Relaxed structures from a DFT study of CH2CCC adsorbed on Ru(0001)

They can include metastable forms and reference structures, such as a clean host or a free molecule. Learned potentials proposed many of the starting structures, and made any amorphous part.

A slab (C4H2Ru64), relaxed in rev-vdW-DF2 with the first 32 atoms held:
70
Lattice="10.8425 0 0 -5.4212 9.3898 0 0 0 25" pbc="T T F"
Ru 0 1.565 6
Ru 2.711 1.565 6
Ru 5.421 1.565 6
Ru 8.132 1.565 6
Ru -1.355 3.912 6
Ru 1.355 3.912 6
Ru 4.066 3.912 6
Ru 6.777 3.912 6
Ru -2.711 6.26 6
Ru 0 6.26 6
Ru 2.711 6.26 6
Ru 5.421 6.26 6
Ru -4.066 8.607 6
Ru -1.355 8.607 6
Ru 1.355 8.607 6
Ru 4.066 8.607 6
Ru 1.355 0.783 8.138
Ru 4.066 0.783 8.138
Ru 6.777 0.783 8.138
Ru 9.487 0.783 8.138
Ru 0 3.13 8.138
Ru 2.711 3.13 8.138
Ru 5.421 3.13 8.138
Ru 8.132 3.13 8.138
Ru -1.355 5.477 8.138
Ru 1.355 5.477 8.138
Ru 4.066 5.477 8.138
Ru 6.777 5.477 8.138
Ru -2.711 7.825 8.138
Ru 0 7.825 8.138
Ru 2.711 7.825 8.138
Ru 5.421 7.825 8.138
Ru 0.002 6.228 10.247
Ru -1.358 8.609 10.244
Ru 0.007 1.571 10.274
Ru 2.715 1.552 10.274
Ru 5.421 1.577 10.269
Ru 8.142 1.562 10.261
Ru -1.356 3.901 10.273
Ru 1.366 3.908 10.274
Ru 4.073 3.91 10.273
Ru 6.787 3.91 10.27
Ru -2.708 6.268 10.276
Ru 2.716 6.262 10.26
Ru 5.425 6.258 10.266
Ru -4.053 8.599 10.282
Ru 1.37 8.608 10.264
Ru 4.066 8.603 10.278
Ru 1.315 0.802 12.331
Ru 9.522 0.798 12.323
Ru 0.007 3.148 12.333
Ru 2.719 3.122 12.329
Ru 5.423 3.15 12.332
Ru 8.127 3.12 12.332
Ru -1.353 5.436 12.324
Ru 1.35 5.463 12.316
Ru 4.072 5.478 12.326
Ru 6.778 5.492 12.335
Ru 0.021 7.776 12.319
Ru 5.445 7.819 12.334
Ru 6.792 0.832 12.395
Ru 4.054 0.86 12.403
Ru -2.762 7.798 12.435
Ru 2.722 7.825 12.412
C -1.445 8.613 13.707
C 1.18 8.957 14.025
C -0.195 8.864 14.138
C 2.313 8.233 14.543
H 3.152 8.836 14.905
H 2.107 7.349 15.16

A slab (C4H2Ru64), relaxed in rev-vdW-DF2 with the first 32 atoms held:
70
Lattice="10.8425 0 0 -5.4212 9.3898 0 0 0 25" pbc="T T F"
Ru 0 1.565 6
Ru 2.711 1.565 6
Ru 5.421 1.565 6
Ru 8.132 1.565 6
Ru -1.355 3.912 6
Ru 1.355 3.912 6
Ru 4.066 3.912 6
Ru 6.777 3.912 6
Ru -2.711 6.26 6
Ru 0 6.26 6
Ru 2.711 6.26 6
Ru 5.421 6.26 6
Ru -4.066 8.607 6
Ru -1.355 8.607 6
Ru 1.355 8.607 6
Ru 4.066 8.607 6
Ru 1.355 0.783 8.138
Ru 4.066 0.783 8.138
Ru 6.777 0.783 8.138
Ru 9.487 0.783 8.138
Ru 0 3.13 8.138
Ru 2.711 3.13 8.138
Ru 5.421 3.13 8.138
Ru 8.132 3.13 8.138
Ru -1.355 5.477 8.138
Ru 1.355 5.477 8.138
Ru 4.066 5.477 8.138
Ru 6.777 5.477 8.138
Ru -2.711 7.825 8.138
Ru 0 7.825 8.138
Ru 2.711 7.825 8.138
Ru 5.421 7.825 8.138
Ru 2.718 1.55 10.245
Ru 1.337 3.921 10.242
Ru 5.435 1.549 10.272
Ru 0.016 1.552 10.277
Ru 8.142 1.562 10.27
Ru -1.356 3.908 10.274
Ru 4.078 3.913 10.261
Ru 6.785 3.913 10.262
Ru -2.695 6.252 10.274
Ru 0.008 6.255 10.274
Ru 2.723 6.254 10.26
Ru 5.423 6.253 10.278
Ru -4.063 8.61 10.282
Ru -1.36 8.606 10.275
Ru 1.364 8.601 10.273
Ru 4.074 8.6 10.265
Ru 6.796 0.769 12.33
Ru 9.503 0.774 12.334
Ru -0.027 3.144 12.323
Ru 8.125 3.118 12.329
Ru 2.681 3.17 12.323
Ru -1.339 5.469 12.336
Ru 1.349 5.473 12.316
Ru 6.813 5.492 12.322
Ru -2.711 7.769 12.329
Ru -0.001 7.83 12.326
Ru 2.717 7.824 12.327
Ru 5.426 7.842 12.338
Ru 1.312 0.749 12.432
Ru 4.129 0.721 12.402
Ru 5.475 3.113 12.397
Ru 4.073 5.485 12.412
C 2.68 1.474 13.707
C 4.283 3.585 14.022
C 3.523 2.435 14.133
C 4.216 4.927 14.542
H 5.156 5.354 14.908
H 3.346 5.184 15.16

A slab (C4H2Ru64), relaxed in rev-vdW-DF2 with the first 32 atoms held:
70
Lattice="10.8425 0 0 -5.4212 9.3898 0 0 0 25" pbc="T T F"
Ru 0 1.565 6
Ru 2.711 1.565 6
Ru 5.421 1.565 6
Ru 8.132 1.565 6
Ru -1.355 3.912 6
Ru 1.355 3.912 6
Ru 4.066 3.912 6
Ru 6.777 3.912 6
Ru -2.711 6.26 6
Ru 0 6.26 6
Ru 2.711 6.26 6
Ru 5.421 6.26 6
Ru -4.066 8.607 6
Ru -1.355 8.607 6
Ru 1.355 8.607 6
Ru 4.066 8.607 6
Ru 1.355 0.783 8.138
Ru 4.066 0.783 8.138
Ru 6.777 0.783 8.138
Ru 9.487 0.783 8.138
Ru 0 3.13 8.138
Ru 2.711 3.13 8.138
Ru 5.421 3.13 8.138
Ru 8.132 3.13 8.138
Ru -1.355 5.477 8.138
Ru 1.355 5.477 8.138
Ru 4.066 5.477 8.138
Ru 6.777 5.477 8.138
Ru -2.711 7.825 8.138
Ru 0 7.825 8.138
Ru 2.711 7.825 8.138
Ru 5.421 7.825 8.138
Ru 2.718 1.568 10.236
Ru -0.005 1.574 10.25
Ru 5.435 1.573 10.261
Ru 8.141 1.557 10.271
Ru -1.353 3.911 10.275
Ru 1.374 3.903 10.277
Ru 4.061 3.906 10.276
Ru 6.79 3.913 10.276
Ru -2.705 6.256 10.26
Ru 0.005 6.252 10.27
Ru 2.718 6.254 10.268
Ru 5.431 6.252 10.272
Ru -4.059 8.607 10.271
Ru -1.347 8.607 10.27
Ru 1.362 8.603 10.272
Ru 4.073 8.603 10.273
Ru 6.76 0.782 12.323
Ru 9.514 0.783 12.326
Ru 8.135 3.113 12.332
Ru -0.028 3.153 12.328
Ru 5.463 3.159 12.328
Ru -1.343 5.475 12.326
Ru 1.369 5.463 12.335
Ru 4.059 5.467 12.337
Ru 6.777 5.471 12.329
Ru 0.029 7.808 12.331
Ru 2.712 7.818 12.33
Ru 5.394 7.804 12.333
Ru 1.282 0.752 12.368
Ru 4.152 0.756 12.373
Ru 2.712 3.172 12.44
Ru -2.705 7.811 12.413
C 2.733 1.631 13.705
C 2.662 0.322 14.026
C -2.754 8.375 14.437
C -2.787 7.764 15.634
H -2.78 6.677 15.713
H -2.825 8.344 16.56

A slab (C4H2Ru64), relaxed in rev-vdW-DF2 with the first 32 atoms held:
70
Lattice="10.8425 0 0 -5.4212 9.3898 0 0 0 25" pbc="T T F"
Ru 0 1.565 6
Ru 2.711 1.565 6
Ru 5.421 1.565 6
Ru 8.132 1.565 6
Ru -1.355 3.912 6
Ru 1.355 3.912 6
Ru 4.066 3.912 6
Ru 6.777 3.912 6
Ru -2.711 6.26 6
Ru 0 6.26 6
Ru 2.711 6.26 6
Ru 5.421 6.26 6
Ru -4.066 8.607 6
Ru -1.355 8.607 6
Ru 1.355 8.607 6
Ru 4.066 8.607 6
Ru 1.355 0.783 8.138
Ru 4.066 0.783 8.138
Ru 6.777 0.783 8.138
Ru 9.487 0.783 8.138
Ru 0 3.13 8.138
Ru 2.711 3.13 8.138
Ru 5.421 3.13 8.138
Ru 8.132 3.13 8.138
Ru -1.355 5.477 8.138
Ru 1.355 5.477 8.138
Ru 4.066 5.477 8.138
Ru 6.777 5.477 8.138
Ru -2.711 7.825 8.138
Ru 0 7.825 8.138
Ru 2.711 7.825 8.138
Ru 5.421 7.825 8.138
Ru 8.121 1.566 10.228
Ru 4.06 8.616 10.241
Ru 0.003 1.551 10.28
Ru 2.715 1.563 10.275
Ru 5.428 1.56 10.282
Ru -1.345 3.905 10.269
Ru 1.375 3.905 10.274
Ru 4.072 3.899 10.257
Ru 6.784 3.915 10.274
Ru 5.429 6.228 10.259
Ru -2.705 6.256 10.272
Ru 0.015 6.259 10.273
Ru 2.721 6.262 10.289
Ru -4.037 8.615 10.251
Ru -1.345 8.602 10.273
Ru 1.364 8.611 10.252
Ru 4.081 0.774 12.334
Ru 6.777 0.79 12.324
Ru 2.73 3.145 12.334
Ru 5.433 3.131 12.328
Ru 8.144 3.111 12.321
Ru 0.001 3.169 12.326
Ru -1.351 5.478 12.332
Ru 1.324 5.453 12.342
Ru 6.821 5.452 12.333
Ru -2.676 7.813 12.322
Ru 0.023 7.825 12.327
Ru 5.46 7.797 12.304
Ru 1.364 0.772 12.413
Ru 9.49 0.826 12.393
Ru 4.049 5.46 12.434
Ru 2.71 7.822 12.415
C 4.076 6.909 13.822
C 10.421 0.041 14.044
C 4.432 8.159 14.128
C 0.782 0.631 14.565
H 0.714 1.673 14.892
H 1.431 0.008 15.194

A slab (C4H2Ru64), relaxed in rev-vdW-DF2 with the first 32 atoms held:
70
Lattice="10.8425 0 0 -5.4212 9.3898 0 0 0 25" pbc="T T F"
Ru 0 1.565 6
Ru 2.711 1.565 6
Ru 5.421 1.565 6
Ru 8.132 1.565 6
Ru -1.355 3.912 6
Ru 1.355 3.912 6
Ru 4.066 3.912 6
Ru 6.777 3.912 6
Ru -2.711 6.26 6
Ru 0 6.26 6
Ru 2.711 6.26 6
Ru 5.421 6.26 6
Ru -4.066 8.607 6
Ru -1.355 8.607 6
Ru 1.355 8.607 6
Ru 4.066 8.607 6
Ru 1.355 0.783 8.138
Ru 4.066 0.783 8.138
Ru 6.777 0.783 8.138
Ru 9.487 0.783 8.138
Ru 0 3.13 8.138
Ru 2.711 3.13 8.138
Ru 5.421 3.13 8.138
Ru 8.132 3.13 8.138
Ru -1.355 5.477 8.138
Ru 1.355 5.477 8.138
Ru 4.066 5.477 8.138
Ru 6.777 5.477 8.138
Ru -2.711 7.825 8.138
Ru 0 7.825 8.138
Ru 2.711 7.825 8.138
Ru 5.421 7.825 8.138
Ru 1.362 8.599 10.248
Ru 0.009 1.569 10.258
Ru 2.715 1.564 10.276
Ru 5.42 1.563 10.255
Ru 8.129 1.563 10.275
Ru -1.347 3.905 10.266
Ru 1.364 3.906 10.273
Ru 4.079 3.91 10.275
Ru 6.785 3.9 10.268
Ru -2.702 6.255 10.26
Ru 0.006 6.256 10.262
Ru 2.71 6.262 10.271
Ru 5.427 6.257 10.271
Ru -4.061 8.606 10.269
Ru -1.352 8.601 10.262
Ru 4.055 8.598 10.276
Ru 1.387 0.798 12.315
Ru 4.04 0.796 12.324
Ru 2.722 3.139 12.329
Ru 5.44 3.119 12.332
Ru 0.015 3.151 12.324
Ru 8.137 3.151 12.333
Ru 1.367 5.45 12.329
Ru -1.36 5.474 12.328
Ru 4.072 5.471 12.33
Ru 6.79 5.467 12.322
Ru -2.704 7.82 12.324
Ru 5.46 7.777 12.316
Ru 9.549 0.829 12.412
Ru 6.771 0.86 12.402
Ru -0.1 7.765 12.394
Ru 2.801 7.793 12.492
C 1.014 8.561 13.734
C 3.537 8.985 14.106
C 2.157 9.15 14.109
C 10.059 0.326 14.581
H -5.228 9.235 14.679
H 9.879 1.144 15.288
